Relaxed crystal structures

Mn(OH)2 (P-3m1), relaxed in r2SCAN:
{"group": "P-3m1", "cell": {"a": 3.314, "c": 4.664}, "sites": [["Mn", "1a", 0, 0, 0], ["O", "2d", "1/3", "2/3", 0.2299], ["H", "2d", "1/3", "2/3", 0.4367]]}

Mn2H3 (P-3m1), relaxed in r2SCAN:
{"group": "P-3m1", "cell": {"a": 2.859, "c": 4.79}, "sites": [["Mn", "2d", "1/3", "2/3", 0.2358], ["H", "2d", "1/3", "2/3", 0.6199], ["H", "1a", 0, 0, 0]]}

Mn2NH2 (C2/m), relaxed in r2SCAN:
{"group": "C2/m", "cell": {"a": 5.33, "b": 3.048, "c": 4.932, "beta": 92.58}, "sites": [["Mn", "4i", 0.2974, 0, 0.7671], ["N", "2a", 0, 0, 0], ["H", "4i", 0.3155, 0, 0.3988]]}

Co (P-3m1), relaxed in r2SCAN:
{"group": "P-3m1", "cell": {"a": 2.474, "c": 10.133}, "sites": [["Co", "1a", 0, 0, 0], ["Co", "2d", "1/3", "2/3", 0.2008], ["Co", "2d", "1/3", "2/3", 0.6006]]}

Co (P-3m1), relaxed in PBE:
{"group": "P-3m1", "cell": {"a": 2.492, "c": 10.125}, "sites": [["Co", "1a", 0, 0, 0], ["Co", "2d", "1/3", "2/3", 0.2007], ["Co", "2d", "1/3", "2/3", 0.599]]}

Co4Pt (P-3m1), relaxed in r2SCAN:
{"group": "P-3m1", "cell": {"a": 2.584, "c": 10.281}, "sites": [["Pt", "1a", 0, 0, 0], ["Co", "2d", "1/3", "2/3", 0.2162], ["Co", "2d", "1/3", "2/3", 0.599]]}

Co2H3 (C2/m), relaxed in r2SCAN:
{"group": "C2/m", "cell": {"a": 4.883, "b": 2.674, "c": 4.656, "beta": 92.89}, "sites": [["Co", "4i", 0.3182, 0, 0.2322], ["H", "2a", 0, 0, 0], ["H", "4i", 0.3511, 0, 0.6191]]}

Co4Be (P-3m1), relaxed in r2SCAN:
{"group": "P-3m1", "cell": {"a": 2.451, "c": 9.772}, "sites": [["Be", "1a", 0, 0, 0], ["Co", "2d", "1/3", "2/3", 0.1896], ["Co", "2d", "1/3", "2/3", 0.6075]]}

Mn2CH2 (P-3m1), relaxed in r2SCAN:
{"group": "P-3m1", "cell": {"a": 2.906, "c": 4.787}, "sites": [["Mn", "2d", "1/3", "2/3", 0.2337], ["H", "2d", "1/3", "2/3", 0.6113], ["C", "1a", 0, 0, 0]]}

Co4N (P-3m1), relaxed in r2SCAN:
{"group": "P-3m1", "cell": {"a": 2.572, "c": 8.579}, "sites": [["Co", "2d", "1/3", "2/3", 0.1471], ["Co", "2d", "1/3", "2/3", 0.6116], ["N", "1a", 0, 0, 0]]}

Co4Si (P-3m1), relaxed in r2SCAN:
{"group": "P-3m1", "cell": {"a": 3.74, "c": 4.879}, "sites": [["Si", "1a", 0, 0, 0], ["Co", "2d", "1/3", "2/3", 0.1538], ["Co", "2d", "1/3", "2/3", 0.6397]]}

Co2Ni2H (P-3m1), relaxed in r2SCAN:
{"group": "P-3m1", "cell": {"a": 2.516, "c": 8.135}, "sites": [["Co", "2d", "1/3", "2/3", 0.1322], ["Ni", "2d", "1/3", "2/3", 0.624], ["H", "1a", 0, 0, 0]]}

CaMn2P2 (P-3m1), relaxed in r2SCAN:
{"group": "P-3m1", "cell": {"a": 4.049, "c": 6.835}, "sites": [["Ca", "1a", 0, 0, 0], ["Mn", "2d", "1/3", "2/3", 0.6262], ["P", "2d", "1/3", "2/3", 0.266]]}
